Relaxed structures: amorphous Bi51Al40Si9 oxide

A learned potential made each cell by melting and quenching, and DFT then relaxed it at 0 K.

A cell of the glass, with its volume free (Al16Bi20O62Si4), relaxed in r2SCAN+rVV10:
102
Lattice="11.4411 0 0 0 11.4411 0 0 0 11.4411" pbc="T T T"
O 0.386 6.506 0.111
O 11.24 11.328 0.073
Bi 4.041 0.762 0.251
Bi 2.576 8.801 0.319
Si 10.951 9.827 0.606
Al 5.044 6.514 0.71
O 6.804 9.504 0.735
O 2.294 4.695 0.767
Al 8.049 5.777 0.848
O 9 7.391 0.8
O 7.224 4.094 0.969
Al 2.079 2.978 1.19
O 3.508 10.38 1.363
Al 8.258 8.849 1.546
O 0.715 9.161 1.499
O 4.367 7.894 1.575
O 9.65 9.915 1.582
Bi 10.159 1.424 1.714
Al 6.731 1.674 1.706
O 3.485 2.216 1.923
O 4.962 5.223 1.853
O 8.212 0.912 2.009
O 5.474 0.468 2.084
O 0.68 3.011 2.225
Bi 5.416 9.692 2.42
Al 6.421 4.514 2.594
O 7.889 5.652 2.654
Bi 0.14 6.696 2.862
O 6.179 2.798 2.999
O 7.465 8.541 3.101
Bi 3.72 5.745 3.718
O 9.969 7.712 3.777
Bi 4.37 1.951 3.87
O 9.969 2.499 3.863
O 1.655 7.633 3.932
O 5.753 5.134 4.248
Bi 0.601 3.064 4.302
O 3.192 3.725 4.371
O 11.274 5.142 4.39
Bi 8.032 6.887 4.361
Bi 10.634 9.819 4.389
O 1.646 10.551 4.86
Al 9.035 2.912 5.286
O 7.995 4.274 5.322
O 4.082 7.071 5.479
O 9.029 10.253 5.724
O 11.073 0.402 5.847
Al 6.326 4.413 5.771
Bi 2.141 8.58 5.758
O 2.2 1.428 5.958
O 11.404 8.631 6.029
Si 1.232 0.111 6.105
Al 10.869 5.284 6.12
O 8.298 1.544 6.155
O 5.663 2.832 6.196
O 10.382 3.529 6.393
O 9.576 6.404 6.514
O 5.842 11.411 6.632
Bi 7.09 9.615 6.696
Al 9.453 0.28 6.826
Al 6.638 1.539 6.907
O 0.93 5.4 6.934
O 6.195 5.702 6.985
Al 4.802 6.781 7.042
Bi 2.904 2.835 7.451
O 1.475 10.785 7.519
O 5.129 8.305 7.883
Al 10.715 2.753 7.976
O 3.55 5.939 8.001
O 8.265 10.826 7.978
Al 1.767 6.22 8.149
O 10.16 1.126 8.23
Bi 8.445 6.026 8.233
O 1.44 7.914 8.297
Bi 10.966 8.771 8.251
Bi 3.901 10.666 8.253
O 0.989 2.658 8.351
O 7.816 8.099 8.517
O 3.389 1.244 8.75
O 6.867 1.856 8.655
O 9.815 3.816 9.057
O 10.258 6.873 9.168
O 5.787 10.616 9.566
Bi 1.094 0.672 9.726
O 1.928 5.361 9.72
Al 3.746 5.39 9.692
Bi 7.631 0.312 9.886
Bi 6.122 8.381 9.919
O 4.534 3.893 9.951
O 2.738 10.456 10.158
Bi 6.592 3.598 10.304
O 4.185 6.755 10.632
Si 10.016 3.834 10.664
O 10.7 8.855 10.746
O 0.157 3.918 10.997
Al 10.251 7.096 10.959
O 9.366 5.267 11.149
Si 1.171 5.165 11.163
O 2.024 1.797 11.324
O 6.34 1.782 11.375
O 9.439 2.519 11.379
O 6.656 6.472 11.422

A cell of the glass, with its volume free (Al16Bi20O60Si3), relaxed in r2SCAN+rVV10:
99
Lattice="11.3115 0 0 0 11.3115 0 0 0 11.3115" pbc="T T T"
O 9.221 8.658 0.122
Al 8.832 3.277 0.299
Al 7.518 9.044 0.273
Al 6.779 0.706 0.42
O 2.716 2.874 0.423
Bi 8.849 6.291 0.523
Bi 4.738 3.4 0.573
Bi 1.894 0.971 0.696
O 8.198 1.71 0.703
O 0.632 4.97 0.993
O 7.125 7.474 1.055
O 7.577 10.596 1.079
O 5.357 1.393 1.185
O 11.22 1.998 1.342
Bi 1.83 6.78 1.384
Bi 9.55 0.387 1.737
O 9.52 4.051 1.697
O 3.932 8.222 1.666
O 3.515 5.476 1.861
Al 11.208 3.682 1.992
O 5.908 9.688 2.847
Si 4.359 9.144 2.902
O 3.594 10.596 3.065
O 1.915 1.082 3.339
Bi 5.451 0.523 3.434
O 8.151 1.116 3.358
O 6.393 6.473 3.447
Bi 7.65 8.181 3.446
O 0.652 3.821 3.589
Bi 4.271 5.912 3.829
O 1.414 9.269 3.77
O 1.191 6.663 3.879
O 5.357 4.048 4.091
Al 2.062 10.821 4.238
O 8.928 6.59 4.327
O 4.234 8.353 4.315
Al 1.012 5.131 4.709
Bi 7.449 4.976 4.79
Si 1.131 8.052 4.776
Si 8.312 1.567 4.911
Bi 1.545 2.215 5.027
O 4 1.785 5.132
O 9.61 2.505 5.21
O 0.68 0.186 5.395
O 6.896 2.287 5.362
Al 5.261 2.976 5.464
O 2.526 4.691 5.499
O 10.979 8.199 5.456
O 7.314 8.733 5.514
O 5.593 11.016 5.528
Al 9.981 6.793 5.703
O 8.421 0.188 5.789
O 10.954 5.295 5.807
O 3.102 10.546 5.763
Al 3.676 8.874 5.903
O 2.205 7.903 5.999
Al 7.108 10.361 6.069
O 6.122 6.003 6.177
Al 4.169 0.528 6.412
Bi 10.189 3.494 7.036
O 4.861 3.704 7.024
Bi 10.822 10.546 6.993
O 8.289 4.211 7.113
O 9.105 6.947 7.166
O 4.719 8.55 7.24
Bi 3.674 5.485 7.292
Bi 6.726 7.617 7.443
O 2.917 1.378 7.645
O 5.279 1.262 7.68
O 7.159 10.341 7.823
O 10.195 1.066 8.076
Bi 7.338 1.071 8.304
O 1.227 10.408 8.323
Al 4.13 2.643 8.353
O 2.851 3.999 8.603
Al 9.837 7.035 8.734
Al 2.052 0.517 8.928
O 10.338 8.73 8.915
O 5.515 6.126 9.01
Bi 7.015 4.58 9.106
O 11.299 6.116 9.13
Bi 1.597 8.083 9.242
Bi 4.833 10.188 9.248
O 8.476 6.396 9.709
Al 10.537 1.357 9.802
O 5.161 3.075 9.792
O 0.981 1.5 9.952
O 6.463 0.377 10.081
O 9.732 2.897 10.137
Bi 1.165 4.485 10.135
O 3.604 8.562 10.067
O 3.243 0.173 10.182
O 6.164 8.915 10.464
Al 10.485 9.449 10.523
O 2.396 6.248 10.594
O 10.186 11.197 10.76
O 0.753 8.824 11.018
Bi 4.891 7.178 11.066
O 7.532 4.471 11.298

A cell of the glass, with its volume free (Al16Bi20O62Si4), relaxed in r2SCAN+rVV10:
102
Lattice="11.5292 0 0 0 11.5292 0 0 0 11.5292" pbc="T T T"
O 6.092 9.517 0.091
Al 10.573 3.901 0.164
Bi 4.487 5.119 0.352
O 8.47 7.755 0.368
O 9.951 11.117 0.441
O 7.079 0.368 0.489
O 5.606 7.041 0.47
Bi 4.031 1.266 0.677
Al 1.004 1.383 0.903
O 2.896 8.024 1.199
Bi 7.608 3.094 1.279
O 1.984 2.785 1.365
O 11.351 4.725 1.527
O 10.641 8.95 1.915
Bi 4.792 8.322 2.009
O 4.931 10.867 2.144
Al 6.66 11.408 2.149
O 9.413 2.587 2.176
Bi 0.994 7.221 2.16
O 0.681 0.403 2.309
O 7.43 5.046 2.313
Al 1.167 3.953 2.393
Bi 10.016 10.839 2.711
O 2.224 5.255 2.849
O 7.77 10.272 2.876
O 6.74 1.416 2.98
O 5.089 3.607 3.033
Bi 9.176 6.34 3.141
O 4.919 6.346 3.191
Al 6.051 5.01 3.369
O 3.557 1.257 3.642
O 0.377 3.044 3.691
Al 10.13 2.96 3.71
Al 4.094 11.087 3.681
Al 3.348 6.019 3.951
O 2.564 7.592 3.975
O 2.585 10.357 4.112
O 11.058 7.137 4.177
Bi 1.479 0.992 4.28
O 9.386 4.443 4.399
Bi 5.46 2.086 4.5
O 8.05 7.162 4.731
O 9.908 1.592 4.827
O 9.981 9.631 4.841
O 5.362 11.055 4.827
Bi 7.185 9.88 5.027
O 6.604 4.74 5.052
Al 2.351 8.928 5.076
Si 10.822 8.294 5.296
O 3.746 5.375 5.52
O 7.769 0.221 5.767
Al 8.246 4.421 5.781
O 0.754 8.852 5.792
Si 8.847 1.356 6.064
O 2.227 2.716 6.086
Al 5.35 5.245 6.222
O 3.464 8.589 6.344
O 8.141 2.781 6.365
Al 8.353 7.227 6.497
O 10.142 7.629 6.628
O 0.916 0.296 6.796
Bi 0.178 2.651 6.831
Bi 1.706 6.26 6.974
O 5.058 3.756 7.124
O 8.583 5.554 7.064
Al 3.334 3.362 7.248
O 11.497 4.938 7.243
O 6.036 6.488 7.17
O 7.846 8.791 7.187
O 9.743 0.914 7.379
Bi 10.871 10.568 7.378
Si 3.838 8.936 7.87
O 5.244 9.703 7.969
O 2.549 4.677 8.159
Al 6.835 9.294 8.498
O 3.656 2.248 8.604
O 2.59 9.676 8.608
Bi 10.413 6.005 8.716
O 3.952 7.466 8.681
O 0.752 2.282 8.806
Al 5.523 6.619 8.814
O 0.841 7.062 8.759
Bi 2.107 0.352 8.951
Bi 5.606 2.938 9.174
O 6.688 7.79 9.509
O 11.432 11.169 9.459
O 7.348 10.591 9.613
O 5.413 5.128 9.797
Bi 1.788 3.803 10.069
O 11.309 4.627 10.199
Bi 9.909 0.936 10.352
Bi 2.173 7.824 10.418
O 4.996 0.236 10.488
O 2.692 5.763 10.94
Si 6.362 10.957 10.873
O 4.552 3.029 11.071
O 8.905 3.75 11.236
O 2.154 0.67 11.268
Al 6.891 7.975 11.251
Bi 10.166 8.898 11.345
O 11.25 2.189 11.512
O 0.313 7.496 11.507

A cell of the glass, with its volume free (Al15Bi21O60Si3), relaxed in r2SCAN+rVV10:
99
Lattice="11.3371 0 0 0 11.3371 0 0 0 11.3371" pbc="T T T"
O 6.388 0.816 0.029
Bi 0.914 4.518 0.11
O 1.983 10.71 0.241
Al 8.024 0.352 0.44
Al 5.479 5.199 0.368
Bi 6.463 8.47 0.368
O 0.313 1.899 0.62
Bi 2.671 8.083 0.636
O 9.094 3.558 0.753
O 8.096 9.985 0.784
O 3.555 1.367 0.927
Bi 10.039 8.554 0.878
O 6.901 5.9 1.208
O 4.921 9.883 1.18
O 5.283 3.739 1.298
Bi 1.708 0.725 1.829
O 0.724 7.892 1.782
Al 4.295 2.526 2.027
O 8.299 1.165 2.052
O 10.911 10.13 2.201
O 3.528 7.197 2.366
Bi 7.954 3.29 2.494
O 2.743 3.17 2.659
O 6.519 8.424 2.792
Bi 6.195 10.593 2.955
Bi 5.671 6.587 3.142
O 5.044 1.6 3.317
Al 0.611 9.022 3.272
Bi 9.856 0.293 3.445
Bi 10.913 5.947 3.363
O 9.54 7.529 3.487
O 2.187 9.748 3.451
O 9.676 3.721 3.691
Al 2.713 7.117 3.887
Si 2.491 3.778 4.138
O 2.547 5.388 4.122
O 1.005 7.47 4.244
O 8.401 10.269 4.18
O 4.829 10.587 4.601
O 1.059 3.307 4.732
Al 9.222 8.781 4.706
O 10.902 9.604 4.783
Al 4.439 1.073 4.889
O 3.809 8.008 4.938
Al 3.225 9.846 4.878
O 3.651 3.227 5.154
Al 10.654 3.427 5.176
O 6.278 6.907 5.194
O 2.804 0.42 5.272
O 10.647 1.522 5.306
O 10.77 5.309 5.427
O 7.913 2.005 5.54
O 8.613 8.166 6.21
O 5.381 1.434 6.295
Al 4.955 7.386 6.332
O 6.142 3.945 6.362
Bi 7.949 6.151 6.421
O 2.173 9.44 6.38
Al 0.369 9.528 6.372
Si 6.635 2.398 6.51
Al 4.39 4.193 6.473
Bi 1.258 6.296 6.467
Bi 1.452 1.449 6.584
O 4.084 5.898 6.662
Bi 9.307 1.219 6.998
O 10.273 3.182 7.042
O 11.286 7.97 7.031
O 0.172 11.055 7.235
O 4.456 8.754 7.404
O 6.468 7.094 7.716
Si 2.918 8.984 7.831
O 3.529 3.691 7.89
O 7.332 2.166 7.994
O 0.696 5.189 8.24
O 2.244 7.567 8.31
Al 10.555 4.279 8.388
Bi 7.324 8.92 8.415
O 9.242 5.448 8.453
O 2.005 1.457 8.823
O 2.551 10.048 8.986
Al 3.19 2.656 9.23
Bi 3.672 5.694 9.294
Bi 0.055 7.285 9.335
O 4.714 1.883 9.592
Bi 0.816 11.126 9.812
O 5.885 9.495 9.854
Bi 6.592 2.647 10.032
O 10.766 3.495 9.969
O 5.659 4.696 10.007
O 8.316 7.801 9.993
O 2.682 3.915 10.391
Bi 8.465 5.653 10.501
O 11.18 9.164 10.497
O 9.156 1.049 10.647
O 1.713 6.44 10.715
Bi 4.434 11.202 10.766
Al 10.115 2.372 11.223
O 10.406 6.152 11.229
O 4.428 6.586 11.303

A cell of the glass, with its volume free (Al16Bi20O62Si4), relaxed in r2SCAN+rVV10:
102
Lattice="11.4826 0 0 0 11.4826 0 0 0 11.4826" pbc="T T T"
O 4.719 2.34 0.024
O 4.459 10.359 0.145
O 10.776 6.424 0.243
O 0.439 8.935 0.45
Al 9.07 9.527 0.408
O 7.32 9.92 0.56
O 9.476 11.213 0.576
Al 5.627 5.906 0.741
O 1.847 1.86 0.773
O 4.075 5.074 0.912
O 5.468 7.741 0.855
Al 7.753 0.245 1.008
Bi 4.263 0.052 1.908
O 9.42 8.646 1.881
O 6.236 0.61 1.999
Bi 11.293 7.71 2.039
Bi 7.059 2.924 2.171
O 8.503 1.332 2.343
O 6.256 5.483 2.36
Al 1.48 2.107 2.46
O 11.473 3.018 2.527
Al 5.158 8.064 2.618
O 4.832 9.756 2.933
O 8.748 4.011 3.045
O 1.149 0.454 3.116
O 1.715 8.805 3.173
Bi 8.059 6.234 3.389
O 3.966 7.058 3.392
Bi 10.152 0.508 3.592
O 2.792 2.648 3.557
Bi 4.281 4.61 3.603
Al 10.337 3.641 3.681
O 6.566 7.888 3.664
Al 1.465 10.36 3.946
O 5.977 3.164 4.014
Bi 7.687 9.736 3.981
Al 2.467 7.519 4.139
O 1.788 5.903 4.437
O 10.696 5.135 4.5
O 9.058 8.369 4.767
O 11.402 10.22 4.758
O 10.43 2.307 4.892
O 2.876 11.017 4.858
O 7.371 5.568 5.246
Si 0.377 5.931 5.245
O 8.868 11.337 5.181
Bi 2.171 1.455 5.382
O 0.052 7.504 5.383
Bi 4.635 9.456 5.531
Al 10.508 8.95 5.573
O 2.732 8.339 5.698
O 4.6 4.486 5.928
Bi 6.637 3.767 6.141
O 6.892 10.014 6.06
Al 7.816 0.148 6.616
O 6.287 1.11 6.562
Al 10.336 2.1 6.658
O 3.757 1.747 6.819
O 0.606 5.372 6.79
Bi 8.598 6.751 7.06
O 0.218 1.072 7.162
O 8.79 1.549 7.164
O 5.459 8.154 7.191
O 10.28 8.973 7.29
Si 4.963 0.84 7.412
Bi 3.014 4.209 7.407
O 4.599 10.702 7.384
O 10.355 3.618 7.507
Bi 1.612 8.035 7.485
O 3.136 6.299 7.594
O 1.534 10.268 7.728
Al 6.611 9.377 7.952
Si 11.131 4.889 8.084
O 7.236 5.397 8.062
O 7.869 10.762 8.246
O 7.959 8.289 8.333
Si 0.519 11.409 8.312
O 10.2 6.15 8.516
Al 9.297 9.654 8.6
Bi 4.782 6.95 8.812
O 5.032 1.002 9.029
O 10.592 10.95 9.005
O 3.078 8.362 9.148
O 4.141 4.188 9.165
O 6.859 3.005 9.28
O 0.589 4.569 9.378
Bi 8.808 1.728 9.519
Bi 3.571 10.463 9.481
O 1.432 0.522 9.562
O 5.699 9.272 9.606
Al 7.441 4.636 9.66
O 9.038 3.999 10.24
Bi 11.326 7.762 10.232
Al 5.859 1.944 10.257
O 9.513 8.895 10.296
O 10.748 2.003 10.731
O 6.592 5.505 10.879
O 7.239 1.161 11.059
Bi 3.168 3.657 11.085
Bi 10.911 4.092 11.253
Al 5.835 9.262 11.384
Bi 0.347 0.378 11.454

A cell of the glass, with its volume free (Al16Bi20O60Si3), relaxed in r2SCAN+rVV10:
99
Lattice="11.3446 0 0 0 11.3446 0 0 0 11.3446" pbc="T T T"
O 3.567 10.206 0.015
Si 8.362 4.481 0.163
Bi 5.676 10.755 0.378
Bi 0.852 1.967 0.48
Al 10.975 6.091 0.614
Bi 9.993 9.177 0.643
Al 1.934 10.437 0.593
O 0.792 9.115 0.711
O 9.818 4.779 0.758
Bi 5.657 3.184 0.902
O 9.971 1.002 1
O 7.153 4.764 1.265
O 5.813 8.892 1.48
O 4.112 4.335 1.726
O 1.104 5.644 1.715
O 10.505 7.379 1.891
O 1.973 0.148 1.977
O 7.434 0.317 2.009
O 4.771 0.24 2.36
Al 9.104 0.603 2.451
O 4.682 6.919 2.614
Bi 1.018 7.794 2.877
Si 5.02 8.486 2.872
O 9.917 10.414 2.861
O 3.601 9.254 3.068
Al 3.266 10.982 3.081
Al 6.227 0.813 3.17
O 5.999 2.548 3.165
Al 4.315 5.311 3.156
Al 1.133 4.885 3.344
Bi 7.691 5.941 3.428
O 0.259 3.395 3.498
O 9.134 1.729 3.793
O 2.813 4.921 3.958
O 6.029 8.725 4.127
O 9.105 4.685 4.166
O 5.752 4.998 4.214
Al 10.031 3.2 4.258
O 0.556 6.236 4.29
Si 10.191 10.039 4.414
O 11.051 8.658 4.512
O 2.912 0.086 4.74
Al 5.785 3.284 4.747
O 6.49 0.335 4.82
Bi 2.492 2.4 4.762
O 8.738 9.883 5.132
O 11.036 11.238 5.111
O 8.144 7.147 5.189
Al 7.394 8.725 5.221
O 4.348 2.828 5.62
O 7.239 3.023 5.699
Bi 8.214 1.103 5.914
Bi 10.466 6.871 5.926
O 10.093 2.917 6.037
O 1.558 3.984 6.242
Bi 1.282 10.772 6.406
Bi 2.841 5.607 6.519
Bi 5.037 10.622 6.466
O 1.723 1.514 6.602
O 6.841 9.106 6.847
O 1.187 6.788 7.077
O 10.559 8.717 7.269
Bi 7.787 4.171 7.432
Bi 0.197 2.778 7.528
O 6.473 0.432 7.567
O 4.506 8.652 7.576
O 11.229 0.349 7.872
O 5.789 3.869 7.948
Bi 9.002 9.892 8.113
O 8.204 2.334 8.289
O 10.045 6.238 8.324
Al 6.161 8.265 8.313
O 3.563 11.182 8.302
O 3.275 5.072 8.619
Bi 3.767 1.986 8.753
O 5.84 6.605 8.829
Al 5.028 5.069 8.909
Al 6.957 1.279 9.03
Bi 0.374 7.432 9.006
O 7.949 8.165 9.001
Bi 3.403 9.175 9.371
Al 8.868 6.746 9.524
Al 11.233 0.156 9.586
O 10.383 9.99 9.847
O 5.548 9.054 9.908
O 5.468 1.575 9.961
O 8.025 0.359 10.107
O 10.681 1.782 10.086
O 8.023 5.38 10.18
O 2.486 2.605 10.457
O 0.686 5.824 10.483
O 5.09 4.742 10.639
O 1.223 0.137 10.711
O 3.588 7.162 10.826
O 9.963 7.315 10.798
Al 9.096 1.511 10.893
Bi 2.713 5.096 11.053
O 8.128 2.921 11.158
Bi 5.663 7.011 11.162
